Relaxed surfaces of ScTiGa4 (I-4m2)

Miller indices refer to the conventional cell with roughly a = 4.0 Å, c = 24.9 Å. A slab's termination, or an adsorbate's site, needn't be the most stable one. Unless it was free, the lattice is the bulk crystal's, which may come from another functional.

A (001) slab (16 Ga, 4 Sc and 4 Ti atoms), relaxed in RPBE with the first 8 atoms held:
24
Lattice="4.0676 0 0 0 8.1351 0 0 0 25.595" pbc="T T F"
Ga 0 2.034 11.659
Ga 0 6.101 11.659
Ti 2.034 0 11.966
Ti 2.034 4.068 11.966
Ga 0 0 13.828
Ga 2.034 2.034 13.817
Ga 0 4.068 13.828
Ga 2.034 6.101 13.817
Ga 2.059 4.521 7.216
Ga 2.059 7.682 7.216
Ga 1.391 2.034 7.426
Ga 0.015 6.101 7.385
Sc 0.003 0.098 9.388
Sc 0.003 3.969 9.388
Ga 2.039 6.101 9.818
Ga 2.027 2.034 9.995
Ti 2.033 4.071 15.675
Ti 2.033 8.132 15.675
Ga 4.067 2.034 16.045
Ga 4.067 6.101 16.06
Ga 4.066 -0.001 17.87
Ga 4.066 4.068 17.87
Sc 2.032 2.034 18.145
Sc 2.032 6.101 18.151

A (001) slab with N added as an adsorbate (32 Ga, 1 N, 8 Sc and 8 Ti atoms), relaxed in RPBE with the first 32 atoms held:
49
Lattice="8.1351 0 0 0 8.1351 0 0 0 25.595" pbc="T T F"
Ga 2.059 4.521 5.966
Ga 6.127 4.521 5.966
Ga 2.059 7.682 5.966
Ga 6.127 7.682 5.966
Ga 0.015 6.101 6.135
Ga 4.082 6.101 6.135
Ga 1.391 2.034 6.176
Ga 5.459 2.034 6.176
Sc 0.003 0.098 8.138
Sc 4.07 0.098 8.138
Sc 0.003 3.969 8.138
Sc 4.07 3.969 8.138
Ga 2.039 6.101 8.568
Ga 6.106 6.101 8.568
Ga 2.027 2.034 8.745
Ga 6.094 2.034 8.745
Ga 0 2.034 10.409
Ga 4.068 2.034 10.409
Ga 0 6.101 10.409
Ga 4.068 6.101 10.409
Ti 2.034 0 10.716
Ti 6.101 0 10.716
Ti 2.034 4.068 10.716
Ti 6.101 4.068 10.716
Ga 0 0 12.578
Ga 4.068 0 12.578
Ga 2.034 2.034 12.567
Ga 6.101 2.034 12.567
Ga 0 4.068 12.578
Ga 4.068 4.068 12.578
Ga 2.034 6.101 12.567
Ga 6.101 6.101 12.567
Ti 2.034 4.071 14.418
Ti 6.102 4.069 14.427
Ti 2.035 8.131 14.407
Ti 6.1 8.132 14.469
Ga 0.026 2.054 14.783
Ga 4.041 2.054 14.784
Ga 0.026 6.082 14.796
Ga 4.04 6.081 14.795
Ga 4.085 4.066 16.599
Ga 8.114 4.067 16.599
N 6.099 8.131 16.581
Ga 0.185 8.134 16.743
Ga 3.879 8.132 16.742
Sc 6.101 2.014 16.92
Sc 2.032 2.146 16.908
Sc 2.031 5.983 16.917
Sc 6.099 6.117 16.924

A (001) slab with N added as an adsorbate (32 Ga, 1 N, 8 Sc and 8 Ti atoms), relaxed in RPBE with the first 32 atoms held:
49
Lattice="8.1351 0 0 0 8.1351 0 0 0 25.595" pbc="T T F"
Ga 2.059 4.521 5.966
Ga 6.127 4.521 5.966
Ga 2.059 7.682 5.966
Ga 6.127 7.682 5.966
Ga 0.015 6.101 6.135
Ga 4.082 6.101 6.135
Ga 1.391 2.034 6.176
Ga 5.459 2.034 6.176
Sc 0.003 0.098 8.138
Sc 4.07 0.098 8.138
Sc 0.003 3.969 8.138
Sc 4.07 3.969 8.138
Ga 2.039 6.101 8.568
Ga 6.106 6.101 8.568
Ga 2.027 2.034 8.745
Ga 6.094 2.034 8.745
Ga 0 2.034 10.409
Ga 4.068 2.034 10.409
Ga 0 6.101 10.409
Ga 4.068 6.101 10.409
Ti 2.034 0 10.716
Ti 6.101 0 10.716
Ti 2.034 4.068 10.716
Ti 6.101 4.068 10.716
Ga 0 0 12.578
Ga 4.068 0 12.578
Ga 2.034 2.034 12.567
Ga 6.101 2.034 12.567
Ga 0 4.068 12.578
Ga 4.068 4.068 12.578
Ga 2.034 6.101 12.567
Ga 6.101 6.101 12.567
Ti 2.013 4.079 14.438
Ti 6.123 4.081 14.438
Ti 2.013 8.124 14.438
Ti 6.123 8.122 14.438
Ga 0.001 2.034 14.676
Ga -0.001 6.101 14.743
Ga 4.068 2.034 14.793
Ga 4.067 6.101 14.83
Ga 4.067 0.033 16.604
Ga 8.134 0.014 16.609
Ga 4.067 4.034 16.604
Ga 8.134 4.054 16.609
Sc 2.019 2.034 16.898
Sc 6.116 2.034 16.897
Sc 1.959 6.101 17.021
Sc 6.175 6.101 17.023
N -0.001 6.101 17.567
